Relaxed structures from a DFT study of one Hf atom on free-standing monolayer 1H-WS2 with a vacancy of one W and all its six S neighbours

They can include metastable forms and reference structures, such as a clean host or a free molecule. Learned potentials proposed many of the starting structures, and made any amorphous part.

A slab (HfS48W26), relaxed in r2SCAN+rVV10:
75
Lattice="14.2655 8.2362 0 -14.2655 8.2362 0 0 0 17" pbc="T T F"
S -4.741 4.53 6.824
S -1.543 4.489 6.814
S 1.539 4.48 6.819
S 4.741 4.529 6.818
S 7.928 4.576 6.839
S -9.626 7.314 6.827
S -6.365 7.316 6.85
S -3.163 7.306 6.841
S 0.001 7.318 6.837
S 3.161 7.299 6.843
S 6.357 7.32 6.842
S 9.607 7.326 6.817
S -7.964 10.067 6.82
S -4.741 10.086 6.845
S -1.553 10.101 6.818
S 1.564 10.099 6.819
S 7.971 10.075 6.825
S -3.111 12.903 6.821
S 3.117 12.916 6.828
S -7.932 4.579 6.854
S -11.325 9.914 6.924
S 11.322 9.932 6.865
S 4.747 10.09 6.85
S 0.014 13.087 6.935
W -4.675 2.698 8.342
W -9.569 10.939 8.339
W 0.006 11.049 8.34
W -1.33 2.637 8.35
W 1.318 2.647 8.381
W -3.156 5.436 8.381
W 3.156 5.427 8.384
W -9.538 5.507 8.412
W -6.331 5.471 8.406
W -0.002 5.452 8.386
W 6.333 5.476 8.398
W 9.542 5.511 8.39
W -11.317 8.027 8.398
W 11.318 8.065 8.353
W -4.755 8.236 8.398
W -1.577 8.247 8.396
W 1.577 8.245 8.396
W 4.755 8.235 8.398
W 7.979 8.25 8.383
W -7.987 8.251 8.389
W -6.353 10.983 8.397
W -3.121 11.026 8.385
W 3.125 11.028 8.389
W 6.362 10.983 8.406
W -1.639 14.008 8.39
W 1.657 14.023 8.404
Hf -0.013 0.011 9.264
S -1.55 4.433 9.915
S 1.545 4.442 9.929
S -4.706 4.499 9.933
S 4.716 4.502 9.929
S -6.369 7.329 9.947
S -3.162 7.291 9.945
S 0 7.303 9.947
S 3.161 7.287 9.943
S 6.369 7.328 9.946
S -9.647 7.361 9.946
S 9.651 7.362 9.918
S -8.002 10.069 9.93
S -4.731 10.09 9.944
S -1.542 10.133 9.929
S 1.545 10.129 9.93
S 4.734 10.088 9.947
S 8.015 10.062 9.934
S -3.077 12.911 9.934
S 3.069 12.909 9.949
S -7.93 4.578 9.968
S 7.938 4.583 9.95
S -2.244 1.298 10.129
S 2.127 1.25 10.179
S -0.017 14.023 10.186

A slab (HfS48W26), relaxed in r2SCAN+rVV10:
75
Lattice="14.2655 8.2362 0 -14.2655 8.2362 0 0 0 17" pbc="T T F"
S -2.955 1.706 6.937
S 2.953 1.706 6.937
S -1.542 4.478 6.927
S 1.54 4.479 6.926
S -7.919 4.571 6.949
S 7.917 4.572 6.949
S -9.617 7.332 6.927
S -0.001 7.33 6.949
S 9.615 7.332 6.927
S -3.109 12.899 6.926
S 3.107 12.898 6.926
S -0.001 13.061 6.937
S -4.717 4.515 6.961
S 4.715 4.516 6.961
S -6.353 7.31 6.954
S -3.156 7.316 6.953
S 3.154 7.316 6.953
S 6.351 7.31 6.954
S -7.998 10.063 6.961
S -4.76 10.082 6.953
S -1.554 10.13 6.96
S 1.552 10.13 6.96
S 4.758 10.082 6.954
S 7.996 10.063 6.961
W -1.367 2.649 8.465
W 1.365 2.649 8.464
W -4.633 2.675 8.508
W 4.632 2.675 8.507
W -3.14 5.45 8.5
W 3.138 5.45 8.499
W -9.545 5.511 8.49
W -6.323 5.468 8.509
W -0.001 5.451 8.49
W 6.321 5.468 8.509
W 9.544 5.511 8.49
W -11.288 8.095 8.464
W 11.287 8.095 8.465
W -7.977 8.23 8.5
W -4.756 8.236 8.509
W 4.754 8.236 8.509
W 7.975 8.23 8.5
W -1.575 8.263 8.509
W 1.573 8.263 8.509
W -6.37 10.978 8.509
W -3.151 11.03 8.499
W 3.149 11.029 8.499
W 6.368 10.978 8.509
W -0.001 11.123 8.506
W -1.612 13.965 8.464
W 1.611 13.964 8.464
Hf -0.003 0.003 9.213
S -1.536 4.456 10.033
S 1.535 4.455 10.033
S -9.64 7.339 10.033
S 9.638 7.338 10.034
S -3.091 12.915 10.033
S 3.09 12.915 10.033
S -2.835 1.637 10.074
S 2.834 1.637 10.073
S -4.704 4.518 10.057
S 4.702 4.517 10.056
S -7.935 4.581 10.058
S 7.932 4.58 10.058
S -6.361 7.315 10.059
S -3.155 7.307 10.059
S -0.001 7.312 10.057
S 3.153 7.306 10.059
S 6.359 7.315 10.06
S -8.002 10.051 10.057
S -4.751 10.088 10.059
S -1.561 10.141 10.056
S 1.559 10.14 10.056
S 4.749 10.087 10.059
S 8 10.051 10.057
S -0.001 13.199 10.072
